Relaxed structures: SiH on InSe

In the stack, the two sheets are strained by up to about 3% to share a cell.

The stack (H26In24Se24Si26), relaxed in r2SCAN+rVV10:
100
Lattice="13.9005 0 0 6.9503 12.0382 0 0 0 25.7837" pbc="T T F"
Se 2.317 0 7
Se 9.267 0 7
Se 5.792 2.006 6.999
Se 12.742 2.006 7
Se 2.316 4.013 7
Se 9.267 4.013 6.999
Se 5.792 6.019 7
Se 12.742 6.019 7
Se 9.267 8.026 7
Se 16.217 8.025 7
Se 5.792 10.032 7
Se 12.742 10.032 7
In 0 0 8.276
In 6.95 0 8.277
In 3.475 2.007 8.277
In 10.425 2.006 8.277
In 6.95 4.013 8.277
In 13.9 4.013 8.277
In 3.475 6.019 8.277
In 10.425 6.019 8.277
In 6.95 8.025 8.277
In 13.9 8.026 8.277
In 10.426 10.032 8.276
In 17.376 10.032 8.277
In 6.95 0 11.062
In 13.899 0 11.059
In 3.476 2.009 11.061
In 10.424 2.006 11.062
In 6.951 4.013 11.062
In 13.9 4.014 11.062
In 3.475 6.019 11.063
In 10.426 6.018 11.062
In 6.951 8.024 11.06
In 13.901 8.025 11.063
In 10.427 10.031 11.06
In 17.374 10.031 11.062
Se 2.315 0.004 12.327
Se 5.791 2.009 12.342
Se 12.737 2.004 12.335
Se 9.267 4.012 12.344
Se 16.214 4.014 12.34
Se 5.795 6.017 12.341
Se 12.742 6.02 12.344
Se 9.272 8.027 12.334
Se 16.218 8.023 12.343
Se 5.793 10.027 12.33
Se 12.744 10.036 12.34
Se 16.216 12.036 12.341
H 6.192 0.476 15.073
H 9.935 1.407 15.072
H 13.68 2.332 15.078
H 3.52 3.255 15.074
H 7.259 4.183 15.071
H 11.002 5.109 15.072
H 14.746 6.035 15.071
H 4.585 6.963 15.073
H 8.325 7.886 15.078
H 12.07 8.81 15.074
H 15.814 9.74 15.071
H 19.556 10.669 15.082
H 9.4 11.588 15.083
Si 6.192 0.477 16.565
Si 9.935 1.406 16.565
Si 13.679 2.331 16.569
Si 3.519 3.255 16.566
Si 7.259 4.183 16.564
Si 11.003 5.108 16.564
Si 14.746 6.035 16.564
Si 4.586 6.962 16.565
Si 8.328 7.887 16.57
Si 12.071 8.811 16.566
Si 15.814 9.74 16.564
Si 19.558 10.666 16.572
Si 9.399 11.589 16.573
Si 0.31 0.17 17.295
Si 4.053 1.095 17.292
Si 7.795 2.022 17.291
Si 11.538 2.948 17.291
Si 15.281 3.875 17.292
Si 5.121 4.8 17.29
Si 8.864 5.726 17.291
Si 12.607 6.651 17.291
Si 16.349 7.579 17.29
Si 6.191 8.504 17.293
Si 9.933 9.43 17.294
Si 13.675 10.355 17.291
Si 17.419 11.283 17.291
H 0.31 0.171 18.786
H 4.053 1.096 18.784
H 7.795 2.022 18.783
H 11.537 2.948 18.784
H 15.281 3.875 18.784
H 5.122 4.8 18.783
H 8.864 5.725 18.784
H 12.607 6.652 18.784
H 16.349 7.579 18.783
H 6.19 8.504 18.785
H 9.934 9.429 18.785
H 13.676 10.356 18.784
H 17.417 11.283 18.784
